Relaxed point defects in WMoN2P2 (Pmc21)

Each is one defect in a periodic cell, named by the atoms that it adds and removes. Nearby atoms may have rearranged, and its site needn't be the most stable one. Unless it was free, the lattice is the bulk crystal's, which may come from another functional.

One interstitial H atom (HMo12N24P24W12, charge -1), loosely relaxed in r2SCAN:
73
Lattice="0 5.3921 -8.7876 0 5.3921 8.7876 9.3382 5.3921 0" pbc="T T T"
N 4.68 8.075 -7.799
N 0.121 5.479 -7.71
W 3.133 7.198 -6.587
Mo 7.813 9.913 -6.594
P 1.584 8.116 -5.055
P 4.681 8.111 -5.058
P 7.792 8.129 -5.071
P 6.238 10.781 -5.069
P 0.025 5.4 -5.05
P 3.138 5.391 -5.049
N 0.007 5.365 -3.403
N 3.116 5.359 -3.402
N 1.59 8.1 -3.408
N 4.668 8.113 -3.406
N 7.786 8.144 -3.42
N 6.218 10.76 -3.418
Mo 7.762 6.296 -2.252
W 0.004 3.591 -2.194
W 3.107 3.581 -2.195
Mo 1.56 6.285 -2.201
Mo 4.662 6.289 -2.206
W 0.001 8.964 -2.242
W 3.112 8.989 -2.194
W 6.223 8.989 -2.2
Mo 4.659 11.678 -2.202
Mo 7.776 11.668 -2.21
P 1.548 2.654 -0.657
P 3.115 5.398 -0.666
P 6.228 5.404 -0.679
P 1.548 8.082 -0.672
P 4.669 8.078 -0.666
P 7.783 8.067 -0.675
P 3.082 10.801 -0.659
P 6.224 10.795 -0.67
P 9.337 10.795 -0.666
P 7.779 13.467 -0.68
N 1.578 2.69 0.998
N 0.01 5.421 0.986
N 3.119 5.425 0.984
N 6.201 5.443 0.983
N 1.556 8.083 0.987
N 4.669 8.076 0.989
N 7.794 8.063 0.985
N 3.132 10.817 0.994
N 6.233 10.813 0.98
N 7.79 13.432 0.986
W 0.032 1.827 2.209
Mo 1.574 4.508 2.193
Mo 4.673 4.508 2.191
W 0.007 7.197 2.195
W 3.111 7.197 2.195
W 6.225 7.198 2.191
Mo 1.596 9.901 2.212
Mo 4.679 9.897 2.191
Mo 7.787 9.893 2.184
W 6.235 12.588 2.196
P 0.009 5.39 3.721
P 3.116 5.393 3.736
P 1.56 8.1 3.738
P 4.667 8.103 3.724
P 7.781 8.105 3.722
P 6.23 10.781 3.718
N 3.098 5.367 5.385
N 1.551 8.094 5.391
N 4.655 8.1 5.376
N 7.771 8.101 5.372
N 6.213 10.758 5.363
N 9.334 10.754 5.369
Mo 1.524 6.271 6.602
W 6.216 8.982 6.581
P 4.667 8.075 8.121
P 9.137 10.676 8.186
H 7.979 9.998 8.77

One interstitial H atom (HMo32N64P64W32, charge +1), loosely relaxed in r2SCAN:
193
Lattice="0 10.7841 -8.7876 0 10.7841 8.7876 12.4509 0 -8.7876" pbc="T T T"
Mo 10.89 9.886 -15.378
P 10.892 8.095 -13.838
P 9.327 10.761 -13.835
P 10.851 13.467 -13.833
N 10.894 8.112 -12.182
N 6.225 10.762 -12.185
N 9.336 10.761 -12.185
N 10.888 13.501 -12.185
Mo 10.894 6.292 -10.989
W 6.226 8.988 -10.977
W 9.337 8.988 -10.978
Mo 4.67 11.682 -10.984
Mo 7.781 11.681 -10.983
Mo 10.893 11.68 -10.984
W 9.335 14.381 -10.977
Mo 10.893 17.079 -10.982
P 10.89 2.682 -9.454
P 9.34 5.401 -9.448
P 4.671 8.078 -9.443
P 7.782 8.077 -9.442
P 10.894 8.079 -9.446
P 3.115 10.794 -9.445
P 6.226 10.793 -9.442
P 9.338 10.794 -9.443
P 4.67 13.469 -9.444
P 7.781 13.469 -9.443
P 10.895 13.471 -9.446
P 9.336 16.187 -9.443
P 10.893 18.865 -9.441
N 10.869 2.659 -7.797
N 6.227 5.412 -7.79
N 9.336 5.415 -7.792
N 4.672 8.064 -7.787
N 7.784 8.065 -7.785
N 10.892 8.072 -7.789
N -0.001 10.806 -7.792
N 3.118 10.8 -7.793
N 6.228 10.804 -7.79
N 9.338 10.807 -7.792
N 4.674 13.456 -7.787
N 7.783 13.458 -7.787
N 10.895 13.46 -7.79
N 6.223 16.197 -7.79
N 9.336 16.199 -7.792
N 10.892 18.852 -7.785
W 9.319 1.783 -6.589
Mo 4.669 4.491 -6.59
Mo 7.781 4.491 -6.59
Mo 10.876 4.503 -6.604
W 3.116 7.186 -6.585
W 6.227 7.186 -6.584
W 9.339 7.19 -6.584
Mo 1.559 9.886 -6.59
Mo 4.674 9.88 -6.59
Mo 7.785 9.886 -6.59
Mo 10.892 9.89 -6.591
W 0 12.562 -6.597
W 3.131 12.567 -6.589
W 6.231 12.578 -6.584
W 9.34 12.581 -6.586
Mo 4.67 15.276 -6.589
Mo 7.782 15.276 -6.59
Mo 10.894 15.279 -6.593
W 6.224 17.97 -6.584
W 9.335 17.971 -6.585
P 3.112 5.381 -5.051
P 1.558 8.094 -5.051
P 7.786 13.491 -5.05
P 10.896 13.493 -5.053
P 9.339 16.165 -5.051
P 4.665 2.707 -5.049
P 7.768 2.703 -5.048
P 6.221 5.381 -5.048
P 9.322 5.39 -5.044
P 4.672 8.094 -5.048
P 7.78 8.101 -5.048
P 10.89 8.113 -5.048
P 0 10.756 -5.046
P 3.124 10.761 -5.048
P 6.231 10.771 -5.049
P 9.338 10.777 -5.05
P 1.599 13.466 -5.045
P 4.683 13.487 -5.048
P 3.129 16.175 -5.044
P 6.23 16.165 -5.048
P 4.67 18.885 -5.048
P 7.779 18.878 -5.048
N 4.67 2.718 -3.394
N 7.78 2.717 -3.393
N 0 5.372 -3.402
N 3.114 5.371 -3.4
N 6.226 5.37 -3.397
N 9.34 5.371 -3.397
N 1.557 8.112 -3.395
N 4.67 8.109 -3.393
N 7.781 8.11 -3.393
N 10.895 8.114 -3.393
N 0 10.765 -3.399
N 3.115 10.761 -3.398
N 6.227 10.761 -3.398
N 9.337 10.762 -3.398
N 1.563 13.5 -3.397
N 4.671 13.501 -3.393
N 7.78 13.502 -3.394
N 10.894 13.503 -3.397
N 0 16.163 -3.403
N 3.112 16.155 -3.397
N 6.226 16.155 -3.397
N 9.337 16.156 -3.4
N 4.669 18.895 -3.393
N 7.781 18.893 -3.392
W 0 3.597 -2.197
W 3.115 3.596 -2.196
W 6.226 3.596 -2.19
Mo 1.558 6.292 -2.202
Mo 4.669 6.29 -2.197
Mo 7.78 6.291 -2.194
W 0 8.989 -2.191
W 3.114 8.988 -2.191
W 6.225 8.988 -2.189
W 9.337 8.989 -2.19
Mo 1.558 11.68 -2.196
Mo 4.671 11.681 -2.196
Mo 7.781 11.682 -2.197
Mo 10.894 11.681 -2.201
W 0 14.382 -2.196
W 3.116 14.381 -2.19
W 6.225 14.381 -2.19
W 9.336 14.38 -2.196
Mo 1.558 17.079 -2.195
Mo 4.671 17.075 -2.194
Mo 7.782 17.074 -2.196
W 3.114 19.773 -2.19
P 1.561 2.682 -0.667
P 0 5.409 -0.667
P 3.111 5.401 -0.661
P 6.224 5.402 -0.655
P 1.558 8.079 -0.659
P 4.669 8.077 -0.655
P 7.78 8.078 -0.655
P 0 10.794 -0.656
P 3.114 10.794 -0.656
P 6.225 10.794 -0.655
P 9.336 10.794 -0.658
P 1.556 13.471 -0.658
P 4.67 13.469 -0.655
P 7.781 13.469 -0.658
P 0 16.187 -0.658
P 3.115 16.187 -0.655
P 6.227 16.185 -0.655
P 1.558 18.865 -0.654
N 1.581 2.659 0.99
N 0 5.443 0.986
N 3.114 5.415 0.996
N 1.558 8.072 0.998
N 4.666 8.065 1.002
N 7.778 8.064 1.001
N 0 10.808 0.995
N 3.112 10.807 0.995
N 6.222 10.804 0.997
N 9.331 10.801 0.995
N 1.555 13.46 0.998
N 4.667 13.458 1
N 7.775 13.456 0.999
N -0.001 16.199 0.993
N 3.114 16.198 0.996
N 1.558 18.852 1.003
Mo 1.575 4.503 2.184
W 0 7.211 2.197
W 3.112 7.19 2.204
Mo 1.558 9.891 2.197
Mo 4.666 9.886 2.198
Mo 7.777 9.88 2.198
W 0 12.583 2.201
W 3.112 12.581 2.202
W 6.219 12.578 2.203
Mo 1.556 15.279 2.195
W 0 17.972 2.202
H -0.001 3.606 2.448
P 0 5.435 3.742
P 1.561 8.113 3.74
P 0 10.779 3.736
P 3.113 10.777 3.738
P 6.22 10.771 3.739
P 1.555 13.493 3.735
P 0 16.165 3.734
N 1.556 8.114 5.395
N 0 10.762 5.387
N 3.114 10.762 5.389
N 1.557 13.503 5.391
W 0 8.99 6.598
Mo 1.557 11.681 6.586
P 0 10.798 8.128

One interstitial H atom (HMo32N64P64W32, atomic moments summing to 0.8 μB), loosely relaxed in r2SCAN:
193
Lattice="0 10.7841 -8.7876 0 10.7841 8.7876 12.4509 0 -8.7876" pbc="T T T"
Mo 10.895 9.888 -15.378
P 10.891 8.11 -13.832
P 9.337 10.775 -13.843
P 10.895 13.49 -13.845
N 10.894 8.115 -12.176
N 6.226 10.759 -12.188
N 9.334 10.757 -12.192
N 10.898 13.494 -12.189
N 12.444 16.148 -12.191
Mo 10.897 6.29 -10.99
W 6.222 8.985 -10.979
W 9.335 8.987 -10.981
Mo 4.67 11.679 -10.986
Mo 7.783 11.68 -10.989
Mo 10.894 11.665 -10.993
W 9.335 14.378 -10.984
Mo 10.886 17.083 -10.999
P 10.897 2.687 -9.451
P 9.34 5.402 -9.452
P 10.891 13.441 -9.459
P 9.309 16.195 -9.457
P 4.666 8.074 -9.442
P 7.78 8.075 -9.446
P 10.895 8.078 -9.446
P 3.115 10.789 -9.445
P 6.227 10.793 -9.446
P 9.337 10.79 -9.447
P 4.673 13.467 -9.445
P 7.784 13.47 -9.449
P 12.364 16.132 -9.384
P 10.895 18.86 -9.442
H 11.133 15.407 -8.761
N 10.896 2.674 -7.794
N 6.23 5.417 -7.797
N 9.339 5.415 -7.799
N 4.672 8.068 -7.786
N 7.783 8.066 -7.79
N 10.896 8.066 -7.79
N 0.003 10.807 -7.793
N 3.12 10.808 -7.794
N 6.228 10.808 -7.794
N 9.34 10.802 -7.796
N 10.901 13.412 -7.792
N 4.673 13.46 -7.789
N 7.783 13.459 -7.793
N 6.222 16.2 -7.794
N 9.302 16.225 -7.795
N 10.904 18.854 -7.784
W 9.339 1.796 -6.592
Mo 4.681 4.497 -6.589
Mo 7.784 4.495 -6.596
Mo 10.896 4.494 -6.598
W 3.124 7.192 -6.577
W 6.23 7.189 -6.586
W 9.34 7.188 -6.589
Mo 1.569 9.894 -6.588
Mo 4.675 9.889 -6.591
Mo 7.785 9.886 -6.593
Mo 10.898 9.886 -6.592
W 0.003 12.581 -6.591
W 3.118 12.58 -6.587
W 6.229 12.583 -6.586
W 9.336 12.575 -6.59
Mo 4.668 15.28 -6.59
Mo 7.776 15.278 -6.594
Mo 10.921 15.293 -6.621
W 6.226 17.972 -6.585
W 9.337 17.984 -6.587
P 4.674 2.704 -5.051
P 7.783 2.706 -5.056
P 6.234 5.383 -5.052
P 9.34 5.381 -5.057
P 7.785 8.1 -5.053
P 10.896 8.099 -5.055
P 0.004 10.776 -5.054
P 6.23 10.777 -5.052
P 9.34 10.773 -5.052
P 1.56 13.49 -5.056
P 4.672 13.493 -5.05
P 7.785 13.493 -5.051
P 10.901 13.498 -5.068
P 6.224 16.166 -5.05
P 9.348 16.166 -5.068
P 7.781 18.886 -5.05
P 3.14 5.386 -5.038
P 1.577 8.118 -5.037
P 4.679 8.104 -5.048
P 3.123 10.78 -5.048
P 3.108 16.166 -5.046
P 4.669 18.881 -5.049
N 4.672 2.716 -3.395
N 7.78 2.716 -3.401
N 0.004 5.371 -3.401
N 3.121 5.371 -3.389
N 6.223 5.371 -3.401
N 9.334 5.374 -3.406
N 1.566 8.115 -3.384
N 4.674 8.113 -3.392
N 7.782 8.117 -3.397
N 10.896 8.116 -3.4
N 0.005 10.757 -3.403
N 3.119 10.764 -3.397
N 6.228 10.766 -3.4
N 9.34 10.764 -3.401
N 1.563 13.498 -3.401
N 4.668 13.505 -3.394
N 7.782 13.505 -3.396
N 10.899 13.51 -3.41
N 3.099 16.157 -3.393
N 6.222 16.155 -3.399
N 9.346 16.153 -3.415
N 4.666 18.892 -3.393
N 7.779 18.895 -3.395
W 0.003 3.596 -2.196
W 3.117 3.595 -2.189
W 6.227 3.597 -2.194
Mo 1.561 6.291 -2.195
Mo 4.672 6.291 -2.195
Mo 7.77 6.296 -2.204
W 0.005 8.988 -2.19
W 3.119 8.99 -2.187
W 6.228 8.994 -2.191
W 9.341 8.989 -2.193
W 12.449 8.982 -2.188
Mo 1.559 11.681 -2.198
Mo 4.671 11.686 -2.196
Mo 7.784 11.685 -2.199
Mo 10.898 11.684 -2.202
W 0.008 14.365 -2.207
W 3.108 14.381 -2.189
W 6.224 14.383 -2.193
W 9.342 14.382 -2.2
Mo 1.526 17.056 -2.184
Mo 4.661 17.074 -2.196
Mo 7.782 17.074 -2.203
W 3.108 19.763 -2.189
P 1.558 2.683 -0.657
P 0.001 5.402 -0.66
P 3.116 5.402 -0.655
P 6.224 5.402 -0.658
P 1.561 8.078 -0.654
P 4.674 8.079 -0.654
P 7.783 8.082 -0.659
P 0.003 10.792 -0.658
P 3.117 10.796 -0.656
P 6.228 10.798 -0.658
P 9.342 10.797 -0.661
P 1.558 13.468 -0.656
P 4.669 13.473 -0.656
P 7.785 13.473 -0.661
P 3.095 16.188 -0.653
P 6.224 16.189 -0.661
P 1.551 18.845 -0.652
N 1.56 2.674 0.998
N 0.002 5.414 0.991
N 3.113 5.415 0.996
N 1.559 8.064 1.001
N 4.67 8.065 1.002
N 7.78 8.069 0.997
N 0.006 10.801 0.994
N 3.115 10.804 0.996
N 6.226 10.806 0.994
N 9.34 10.807 0.99
N 1.564 13.462 1.002
N 4.672 13.458 1
N 7.783 13.46 0.995
N 3.129 16.202 1
N 1.57 18.865 1.005
N 0.13 16.27 1.078
Mo 1.558 4.495 2.195
W 0.002 7.187 2.201
W 3.114 7.186 2.205
Mo 1.56 9.88 2.199
Mo 4.671 9.884 2.197
Mo 7.781 9.887 2.194
W 0.012 12.571 2.201
W 3.117 12.575 2.205
W 6.229 12.578 2.199
Mo 1.6 15.282 2.217
W 0.027 18.01 2.222
P 0 5.38 3.733
P 1.556 8.092 3.742
P 0.005 10.769 3.739
P 3.116 10.769 3.739
P 6.227 10.773 3.736
P 1.565 13.482 3.743
P 0.02 16.178 3.736
N 1.552 8.095 5.399
N 0.003 10.758 5.391
N 3.114 10.755 5.391
N 1.562 13.496 5.399
Mo 1.559 11.677 6.592
P 0 10.792 8.13
